Relaxed structures: Cmcm HfSi2(010) on P63mc AlN(10-10)

7 cells of HfSi2(010) on 6 of AlN(10-10), with [10-2] along [2-42-3]; the film is strained by +2.2% and −2.6% in the plane and +0.4% along its normal. The learned potential PET-MAD placed the film on the substrate, for up to three pairs of terminations. DFT then relaxed up to 6 Å on each side of the interface, with the rest of the substrate held and the rest of the film rigid, and the same atoms of each slab alone.

The strained slab of Cmcm HfSi2(010) alone (28 Hf and 56 Si atoms), relaxed in r2SCAN+rVV10:
84
Lattice="6.2031 4.9718 0 -6.2031 9.9436 0 0 0 26.88" pbc="T T F"
Si 4.843 5.917 6.786
Si 0.474 8.695 6.784
Hf 2.658 7.306 7.703
Hf -5.464 9.523 7.817
Hf -1.625 10.061 7.816
Hf -0.074 2.96 7.867
Hf 3.623 3.861 7.864
Hf -0.811 6.68 7.867
Hf 1.695 10.749 7.864
Si -3.146 8.012 8.285
Si -3.943 11.571 8.285
Si -2.223 4.469 8.406
Si 1.338 5.171 8.406
Si -0.443 12.277 8.377
Si 0.358 1.269 9.843
Si 3.232 5.57 9.809
Si -1.243 8.37 9.843
Si 2.086 9.042 9.81
Si -2.222 11.913 9.924
Si 1.337 12.643 9.924
Si -0.442 4.82 9.959
Hf 1.775 3.414 10.741
Hf -2.66 6.226 10.741
Hf -3.544 9.792 10.739
Hf 0.932 6.899 10.776
Hf 4.387 7.713 10.776
Hf -0.017 10.53 10.769
Hf -0.868 14.025 10.769
Si -2.215 4.464 12.845
Si 1.33 5.174 12.845
Si 4.875 5.885 12.845
Si -3.101 8.015 12.845
Si 0.444 8.726 12.845
Si -3.987 11.567 12.845
Si -0.442 12.277 12.845
Si 0.001 3.046 12.855
Si 3.545 3.756 12.855
Si -0.886 6.597 12.855
Si 2.659 7.307 12.855
Si -5.317 9.438 12.855
Si -1.772 10.148 12.855
Si 1.773 10.858 12.855
Hf 0.444 1.27 14.956
Hf -0.443 4.822 14.956
Hf 3.102 5.532 14.956
Hf -1.329 8.373 14.956
Hf 2.216 9.083 14.956
Hf -2.215 11.924 14.956
Hf 1.33 12.635 14.956
Si 1.773 3.401 15.722
Si -2.658 6.242 15.722
Si 0.887 6.952 15.722
Si 4.431 7.662 15.722
Si -3.544 9.793 15.722
Si 0.001 10.503 15.722
Si -0.885 14.055 15.722
Si 0.001 3.043 17.295
Si 3.546 3.753 17.295
Si -0.885 6.594 17.295
Si 2.66 7.304 17.295
Si -5.316 9.435 17.295
Si -1.771 10.146 17.295
Si 1.774 10.856 17.295
Hf -2.214 4.464 17.966
Hf 1.33 5.175 17.966
Hf 4.875 5.885 17.966
Hf -3.101 8.016 17.966
Hf 0.444 8.726 17.966
Hf -3.987 11.567 17.966
Hf -0.442 12.277 17.966
Si 0.443 1.27 20.125
Si 1.77 3.404 20.111
Si -0.443 4.821 20.125
Si 3.101 5.532 20.125
Si -2.661 6.246 20.111
Si 0.883 6.956 20.111
Si 4.428 7.666 20.111
Si -1.33 8.373 20.125
Si 2.215 9.083 20.125
Si -3.547 9.797 20.111
Si -0.003 10.507 20.111
Si -2.216 11.924 20.125
Si 1.329 12.634 20.125
Si -0.889 14.058 20.111
